Crystal record: AgCo4MnTe5Se3 (Cm)

AgCo4MnTe5Se3 was built from AgCr4MnSe8 (F-43m; itself a constructed crystal) by replacing Cr by Co, then replacing 62.5% of the Se by Te in an ordered pattern.

How was it computed?
Structure relaxed by r2SCAN in the program VASP. Relaxed separately: PBEsol (VASP).

Computing times, on virtual CPUs of a shared Intel Xeon server
Method | k-points | One run
r2SCAN (VASP) | 6×6×6 | not given
r2SCAN (GPAW) | 6×6×6 | 91 min on 8 CPUs
PBEsol (VASP) | 6×6×6 | not given
sX-LDA (VASP) | 3×3×3 | not given
HSE06 (VASP) | 3×3×3 | not given
PBEsol+DMFT (w2dynamics) | 6×6×6 | not given
One run is the wall time to compute the 14-atom cell from scratch, at fixed geometry with those k-points, plus any analysis of its bands, orbitals and charges, which differs between methods. DMFT's k-points and times are for primitive cells, which can have fewer atoms, and one run covers its bands and all the iterations of its loop.

r2SCAN tends to overstate a metal's moments. The formation energy's elemental references include antiferromagnetic fcc Mn. The spins were started parallel, and another order may lie lower.

Where are the atoms?
data_AgCo4MnTe5Se3
_symmetry_space_group_name_H-M 'Cm'
_symmetry_Int_Tables_number 8
_cell_length_a 13.056
_cell_length_b 7.422
_cell_length_c 7.66
_cell_angle_alpha 90
_cell_angle_beta 125.16
_cell_angle_gamma 90
loop_
_atom_site_label
_atom_site_fract_x
_atom_site_fract_y
_atom_site_fract_z
Co1 0.1263 0.2423 0.6309
Co2 0.3731 0 0.6271
Co3 0.3689 0 0.1174
Mn1 0.7253 0 0.1985
Te1 0.3827 0.2301 0.3831
Te2 0.6078 0 0.3878
Se1 0.6009 0 0.8086
Te3 0.3632 0.224 0.8653
Se2 0.1467 0 0.8581
Se3 0.1509 0 0.4521
Ag1 0.0321 0 0.042

What does the calculation predict?
Method | Formation energy (eV/atom) | Spin moment per atom (μB) | Volume per atom (Å³)
r2SCAN | −0.254 | 0.29 | 21.68
PBEsol | −0.199 | 0.28 | 20.57

It has no band gap in r2SCAN, and the states at the Fermi level are mainly Co d and Te p. r2SCAN-L in the program VASP has no result, as it failed a test of convergence. Dynamical mean-field theory (PBEsol+DMFT in w2dynamics; U = 7.3 eV and J = 0.88 eV on Co d; U = 6 eV and J = 0.76 eV on Mn d; a static U of 3 eV on Se p and 2 eV on Te p) describes the paramagnet at 600 K. Such results depend on U and J, and some true Mott insulators stay metals. The paramagnet is a metal whose carriers scatter off the localised d electrons of Mn, so no mass enhancement is given. It has unscreened d moments of up to 3.8 μB.

What is known of its stability?
At 0 K, the machine-learned potential MACE-MPA-0 finds no imaginary vibration at the zone centre. Its r2SCAN energy of mixing from AgCo4MnSe8 and AgCo4MnTe8 in the F-43m structure is +21 meV/atom.